Relaxed structures: Ba5LaO6

One point defect at a time was put into Ba5LaO6: O vacancy (site 1 of 2); Ba vacancy (site 1 of 3); Ba vacancy (site 3 of 3). The perfect cell has 36 atoms. Its lattice was held, and the atoms relaxed.

A neutral O vacancy (site 1 of 2) in Ba5LaO6 (C2/m), 36-atom cell, relaxed in r2SCAN:
35
Lattice="1.1179 -5.8004 6.2983 1.1179 5.8004 6.2983 -8.9303 0 6.2858" pbc="T T T"
O -3.453 -1.764 4.588
O -6.505 0 4.629
O -3.453 1.764 4.588
Ba -2.316 0 6.355
O -1.006 -1.754 8
O -7.698 -1.74 7.988
O -4.676 0 7.961
O -7.698 1.74 7.988
O -1.006 1.754 8
Ba -0.052 -3.849 9.397
Ba -3.341 -1.95 9.449
La -6.595 0 9.37
Ba -3.341 1.95 9.449
Ba -0.052 3.849 9.397
Ba -6.699 -3.855 9.452
La 0.007 0 9.452
Ba -6.699 3.855 9.452
O -5.665 -1.763 10.894
O 1.017 -1.758 10.898
O -2.039 0 10.932
O -5.665 1.763 10.894
O 1.017 1.758 10.898
Ba -4.464 -3.844 12.567
Ba -7.775 -1.983 12.649
Ba -1.117 -1.94 12.574
Ba -4.465 0 12.593
Ba -1.117 1.94 12.574
Ba -7.775 1.983 12.649
Ba -4.464 3.844 12.567
O -6.886 0 14.247
O -0.2 0 14.245
O -3.252 -1.765 14.281
O -3.252 1.765 14.281
La -2.249 0 15.73
Ba -6.684 0 18.872

A neutral O vacancy (site 1 of 2) in Ba5LaO6 (C2/m), 36-atom cell, relaxed in PBEsol:
35
Lattice="1.107 -5.7423 6.2339 1.107 5.7423 6.2339 -8.8379 0 6.2205" pbc="T T T"
O -3.408 -1.744 4.546
O -3.408 1.744 4.546
O -6.437 0 4.588
Ba -2.303 0 6.297
O -7.633 -1.732 7.903
O -0.986 -1.749 7.92
O -4.628 0 7.873
O -7.633 1.732 7.903
O -0.986 1.749 7.92
Ba -0.053 -3.806 9.304
La -6.52 0 9.264
Ba -0.053 3.806 9.304
Ba -6.628 -3.819 9.355
Ba -3.304 -1.932 9.353
La 0.009 0 9.358
Ba -3.304 1.932 9.353
Ba -6.628 3.819 9.355
O -5.621 -1.733 10.773
O 1.009 -1.748 10.786
O -2.016 0 10.819
O -5.621 1.733 10.773
O 1.009 1.748 10.786
Ba -4.416 -3.802 12.435
Ba -1.104 -1.922 12.448
Ba -1.104 1.922 12.448
Ba -4.416 3.802 12.435
Ba -7.687 -1.973 12.524
Ba -4.416 0 12.461
Ba -7.687 1.973 12.524
O -3.217 -1.747 14.136
O -6.818 0 14.086
O -0.189 0 14.104
O -3.217 1.747 14.136
La -2.222 0 15.569
Ba -6.618 0 18.678

A neutral Ba vacancy (site 1 of 3) in Ba5LaO6 (C2/m), 36-atom cell, relaxed in r2SCAN:
{"group": "C2/m", "cell": {"a": 12.794, "b": 11.601, "c": 10.921, "beta": 115.08}, "sites": [["Ba", "4g", 0, 0.3295, 0], ["Ba", "4h", 0, 0.3305, 0.5], ["Ba", "4i", 0.1694, 0.5, 0.3326], ["Ba", "8j", 0.1577, 0.1609, 0.8401], ["Ba", "8j", 0.1672, 0.1641, 0.3265], ["La", "2c", 0, 0, 0.5], ["La", "4i", 0.1674, 0.5, 0.8337], ["O", "4i", 0.0113, 0, 0.2892], ["O", "4i", 0.1603, 0.5, 0.0619], ["O", "4i", 0.1682, 0.5, 0.6047], ["O", "8j", 0.0072, 0.3473, 0.7575], ["O", "8j", 0.1561, 0.1547, 0.5782], ["O", "8j", 0.2014, 0.1649, 0.1036]]}

A neutral Ba vacancy (site 1 of 3) in Ba5LaO6 (C2/m), 36-atom cell, relaxed in PBEsol:
{"group": "C2/m", "cell": {"a": 12.663, "b": 11.485, "c": 10.808, "beta": 115.07}, "sites": [["Ba", "4g", 0, 0.3297, 0], ["Ba", "4h", 0, 0.3304, 0.5], ["Ba", "4i", 0.1696, 0.5, 0.3326], ["Ba", "8j", 0.1575, 0.1609, 0.8404], ["Ba", "8j", 0.1674, 0.1642, 0.3265], ["La", "2c", 0, 0, 0.5], ["La", "4i", 0.1668, 0.5, 0.8334], ["O", "4i", 0.0123, 0, 0.2891], ["O", "4i", 0.1596, 0.5, 0.0621], ["O", "4i", 0.1685, 0.5, 0.6048], ["O", "8j", 0.0077, 0.3478, 0.7577], ["O", "8j", 0.156, 0.1547, 0.5782], ["O", "8j", 0.202, 0.1658, 0.1039]]}

A neutral Ba vacancy (site 3 of 3) in Ba5LaO6 (C2/m), 36-atom cell, relaxed in r2SCAN:
35
Lattice="1.1179 -5.8004 6.2983 1.1179 5.8004 6.2983 -8.9303 0 6.2858" pbc="T T T"
La -4.478 -0.015 3.181
O -3.404 -1.796 4.629
O 0.2 0.029 4.63
O -3.44 1.76 4.636
O -6.362 -0.189 4.792
Ba -2.231 -0.021 6.294
Ba -5.596 -1.997 6.431
O -7.801 -1.52 7.839
O -4.159 -4.095 7.984
O -1.059 -1.796 7.96
O -4.663 0.029 7.958
O -7.693 1.825 7.963
O -1.023 1.76 7.953
O -1.293 5.754 7.989
Ba -0.001 -3.873 9.414
La -6.697 0.011 9.437
La 0.015 -0.015 9.407
Ba 0.105 3.821 9.396
Ba -3.45 -1.979 9.491
Ba -3.344 1.927 9.473
O 1.033 -1.77 10.911
O -2.052 -0.046 10.897
O 0.814 1.705 10.903
O -5.7 1.825 10.911
O -5.593 -1.52 11.035
Ba -7.716 -5.703 12.411
Ba -7.797 -1.997 12.443
Ba -4.499 -3.88 12.53
Ba -1.114 -1.888 12.592
Ba -7.776 1.92 12.642
Ba -1.114 1.923 12.592
Ba -4.56 0.097 12.762
O -7.032 -0.189 14.082
O -3.26 -1.77 14.274
Ba -5.579 -1.859 15.735

A neutral Ba vacancy (site 3 of 3) in Ba5LaO6 (C2/m), 36-atom cell, relaxed in PBEsol:
35
Lattice="1.107 -5.7423 6.2339 1.107 5.7423 6.2339 -8.8379 0 6.2205" pbc="T T T"
La -4.43 -0.019 3.15
O -3.37 -1.778 4.58
O 0.198 0.031 4.59
O -3.404 1.741 4.588
O -6.3 -0.19 4.754
Ba -2.208 -0.022 6.229
Ba -5.539 -1.978 6.368
O -7.724 -1.5 7.752
O -4.111 -4.053 7.907
O -1.046 -1.778 7.879
O -4.614 0.031 7.869
O -1.012 1.741 7.871
O -7.609 1.805 7.888
O -1.286 5.695 7.91
Ba -0.002 -3.836 9.316
La -6.627 0.015 9.34
La 0.014 -0.019 9.309
Ba 0.105 3.782 9.297
Ba -3.414 -1.96 9.396
Ba -3.307 1.906 9.376
O 1.024 -1.754 10.801
O -2.023 -0.048 10.783
O 0.802 1.689 10.786
O -5.644 1.805 10.791
O -5.53 -1.5 10.927
Ba -7.629 -5.64 12.277
Ba -7.715 -1.978 12.312
Ba -4.449 -3.84 12.404
Ba -1.101 -1.868 12.463
Ba -7.698 1.902 12.509
Ba -1.101 1.904 12.463
Ba -4.518 0.102 12.636
O -6.954 -0.19 13.925
O -3.226 -1.754 14.126
Ba -5.52 -1.844 15.574
